Relaxed structures: Fm-3m Co2FeGa(100) on P4/mmm Sr2Nb5O9(001)

1 cell of Co2FeGa(100) on 1 of Sr2Nb5O9(001), with [01-1] along [100]; the film is strained by +3.6% and +3.6% in the plane and −3.9% along its normal. The learned potential PET-MAD placed the film on the substrate, for up to three pairs of terminations. DFT then relaxed up to 6 Å on each side of the interface, with the rest of the substrate held and the rest of the film rigid, and the same atoms of each slab alone.

The interface (10 Co, 5 Fe, 5 Ga, 5 Nb, 9 O and 2 Sr atoms), relaxed in r2SCAN+rVV10:
36
Lattice="4.14 0 0 0 4.14 0 0 0 38.4" pbc="T T F"
O 2.045 2.054 7.063
Sr 0.017 0.004 7.4
Nb 2.071 2.069 9.012
O 4.137 2.071 9.01
O 2.075 4.136 9.01
O 2.061 2.063 10.966
Sr 0.005 0.003 11.195
O 4.138 2.069 12.9
O 2.07 4.138 12.897
Nb 2.068 2.068 13.076
Nb 0 2.068 15.045
Nb 2.069 4.139 15.044
O 4.139 4.138 15.067
O 4.139 2.068 17.12
O 2.07 4.137 17.131
Nb 2.07 2.067 17.177
Ga 0.002 2.063 19.22
Fe 2.071 4.138 19.171
Co 2.072 2.068 20.426
Co 0.001 4.133 20.466
Fe 0.001 2.065 21.906
Ga 2.071 4.137 21.872
Co 2.071 2.067 23.213
Co 0.001 4.135 23.227
Ga 0.001 2.066 24.61
Fe 2.071 4.136 24.61
Co 2.071 2.066 25.967
Co 0.001 4.136 25.967
Fe 0.001 2.066 27.325
Ga 2.071 4.136 27.325
Co 2.071 2.066 28.683
Co 0.001 4.136 28.683
Ga 0.001 2.066 30.04
Fe 2.071 4.136 30.04
Co 2.071 2.066 31.398
Co 0.001 4.136 31.398

The strained slab of Fm-3m Co2FeGa(100) alone (10 Co, 5 Fe and 5 Ga atoms), relaxed in r2SCAN+rVV10:
20
Lattice="4.14 0 0 0 4.14 0 0 0 25.6" pbc="T T F"
Ga 0.006 2.063 6.646
Fe 2.077 4.134 6.729
Co 2.076 2.064 7.932
Co 0.007 4.133 7.932
Fe 0.006 2.063 9.408
Ga 2.076 4.133 9.387
Co 2.076 2.063 10.724
Co 0.006 4.133 10.723
Ga 0.006 2.063 12.121
Fe 2.076 4.133 12.121
Co 2.076 2.063 13.479
Co 0.006 4.133 13.479
Fe 0.006 2.063 14.837
Ga 2.076 4.133 14.837
Co 2.076 2.063 16.194
Co 0.006 4.133 16.194
Ga 0.006 2.063 17.552
Fe 2.076 4.133 17.552
Co 2.076 2.063 18.91
Co 0.006 4.133 18.91

The interface (10 Co, 5 Fe, 5 Ga, 5 Nb, 9 O and 2 Sr atoms), relaxed in r2SCAN+rVV10:
36
Lattice="4.14 0 0 0 4.14 0 0 0 38.4" pbc="T T F"
O 2.045 2.054 7.098
Sr 0.017 0.004 7.434
Nb 2.071 2.069 9.047
O 4.137 2.071 9.045
O 2.075 4.136 9.044
O 2.061 2.063 11.001
Sr 0.005 0.003 11.229
O 4.138 2.07 12.93
O 2.069 4.139 12.93
Nb 2.068 2.069 13.139
Nb 4.139 2.069 15.084
Nb 2.069 4.139 15.084
O 4.139 4.139 15.118
O 2.069 0 17.135
O 4.139 2.069 17.135
Nb 2.069 2.071 17.468
Co 2.068 0.004 19.097
Co 0.001 2.068 19.097
Fe 2.071 2.073 20.43
Ga 4.138 4.138 20.385
Co 2.069 0.003 21.77
Co 0.001 2.069 21.77
Fe 0 0.001 23.132
Ga 2.071 2.073 23.144
Co 2.07 0.002 24.504
Co 0 2.072 24.504
Ga 0 0.002 25.862
Fe 2.07 2.072 25.862
Co 2.07 0.002 27.22
Co 0 2.072 27.22
Fe 0 0.002 28.577
Ga 2.07 2.072 28.577
Co 2.07 0.002 29.935
Co 0 2.072 29.935
Ga 0 0.002 31.293
Fe 2.07 2.072 31.293

The strained slab of Fm-3m Co2FeGa(100) alone (10 Co, 5 Fe and 5 Ga atoms), relaxed in r2SCAN+rVV10:
20
Lattice="4.14 0 0 0 4.14 0 0 0 25.6" pbc="T T F"
Co 2.072 0 6.708
Co 0.002 2.072 6.653
Ga 0.002 0.001 8.023
Fe 2.072 2.071 7.993
Co 2.072 0.001 9.409
Co 0.002 2.071 9.372
Ga 2.072 2.071 10.748
Fe 0.002 0.001 10.758
Co 2.072 0.001 12.121
Co 0.002 2.071 12.121
Ga 0.002 0.001 13.479
Fe 2.072 2.071 13.479
Co 2.072 0.001 14.837
Co 0.002 2.071 14.837
Fe 0.002 0.001 16.194
Ga 2.072 2.071 16.194
Co 2.072 0.001 17.552
Co 0.002 2.071 17.552
Ga 0.002 0.001 18.91
Fe 2.072 2.071 18.91

The interface (10 Co, 5 Fe, 5 Ga, 5 Nb, 9 O and 2 Sr atoms), relaxed in r2SCAN+rVV10:
36
Lattice="4.14 0 0 0 4.14 0 0 0 38.4" pbc="T T F"
O 2.065 0.003 6.706
O 0.001 2.073 6.709
Nb 2.075 2.077 6.827
Nb 0.001 2.069 8.766
Nb 2.073 4.134 8.767
O 0.001 4.139 8.89
Nb 2.072 2.071 10.806
O 2.07 0 10.956
O 0 2.07 10.956
Sr 0.042 4.135 12.739
O 2.081 2.075 12.876
O 2.179 0.003 14.802
O 0.056 2.072 14.797
Nb 2.166 2.071 14.832
Sr 0.209 0.002 16.538
O 1.998 2.072 16.759
Co 2.042 2.071 18.776
Co 3.412 4.131 19.196
Ga 1.427 4.135 20.326
Fe 3.765 2.062 20.431
Co 1.665 2.063 21.718
Co 3.657 4.133 21.774
Ga 3.715 2.063 23.134
Fe 1.627 4.133 23.119
Co 1.634 2.063 24.493
Co 3.704 4.133 24.493
Fe 3.704 2.063 25.851
Ga 1.634 4.133 25.851
Co 1.634 2.063 27.209
Co 3.704 4.133 27.209
Ga 3.704 2.063 28.566
Fe 1.634 4.133 28.566
Co 1.634 2.063 29.924
Co 3.704 4.133 29.924
Fe 3.704 2.063 31.282
Ga 1.634 4.133 31.282
